Relaxed structures from a DFT study of these cases:
- solid Ti(C7H9N)Br4 (C7H9N has SMILES Cc1cccc(C)n1); molecular crystal, 2 formula units per primitive cell
- gaseous Ti(C7H9N)Br4 (C7H9N has SMILES Cc1cccc(C)n1); 2 formula units per primitive cell

They can include metastable forms, forms that only their symmetry keeps from distorting, and reference structures, such as a clean host or a free molecule. Many lattices were held, and may come from another functional.

The crystal (Ti(C7H9N)Br4), relaxed in rev-vdW-DF2 with the lattice free:
{"group": "C2", "cell": {"a": 11.66, "b": 9.838, "c": 11.089, "beta": 91.97}, "sites": [["Br", "4c", 0.1074, 0.4339, 0.8169], ["Br", "4c", 0.1177, 0.9577, 0.6842], ["Br", "4c", 0.1304, 0.1475, 0.4072], ["Br", "4c", 0.1354, 0.6241, 0.0947], ["C", "2a", 0, 0.9709, 0], ["C", "2b", 0, 0.4941, 0.5], ["C", "4c", 0.0829, 0.7076, 0.4418], ["C", "4c", 0.0841, 0.5659, 0.4408], ["C", "4c", 0.0875, 0.1844, 0.0568], ["C", "4c", 0.0887, 0.0427, 0.0579], ["C", "4c", 0.1715, 0.7886, 0.3789], ["C", "4c", 0.1813, 0.2658, 0.1174], ["H", "2a", 0, 0.8598, 0], ["H", "2b", 0, 0.383, 0.5], ["H", "4c", 0.1319, 0.848, 0.304], ["H", "4c", 0.1471, 0.33, 0.1894], ["H", "4c", 0.1517, 0.5137, 0.393], ["H", "4c", 0.1602, 0.9906, 0.1043], ["H", "4c", 0.2157, 0.8602, 0.4413], ["H", "4c", 0.2231, 0.3329, 0.0525], ["H", "4c", 0.2367, 0.7215, 0.3416], ["H", "4c", 0.2473, 0.1989, 0.1582], ["N", "2a", 0, 0.2525, 0], ["N", "2b", 0, 0.7758, 0.5], ["Ti", "2a", 0, 0.475, 0], ["Ti", "2b", 0, 0.9984, 0.5]]}

A free molecule (4 Br, 7 C, 9 H, 1 N and 1 Ti atoms), relaxed in rev-vdW-DF2:
22
pbc="F F F"
H 1.469 2.042 -2.822
H 2.799 0.213 -1.732
H -0.86 2.483 -1.993
H 2.119 -1.195 1.375
H 2.996 -1.492 -0.149
H 1.479 -2.363 0.196
H -2.779 0.278 -0.108
H -2.632 1.999 -0.551
H -2.138 1.446 1.071
Br 0.115 -3.027 2.937
Br -1.589 -2.584 -0.193
Br -3.054 -1.061 2.711
Br 0.137 0.564 2.984
C 1.045 1.453 -2.007
C 1.783 0.441 -1.406
C -0.245 1.699 -1.551
C 1.225 -0.303 -0.365
C -0.77 0.935 -0.508
N -0.036 -0.049 0.068
C 1.999 -1.397 0.299
C -2.155 1.18 0.002
Ti -0.907 -1.261 1.742
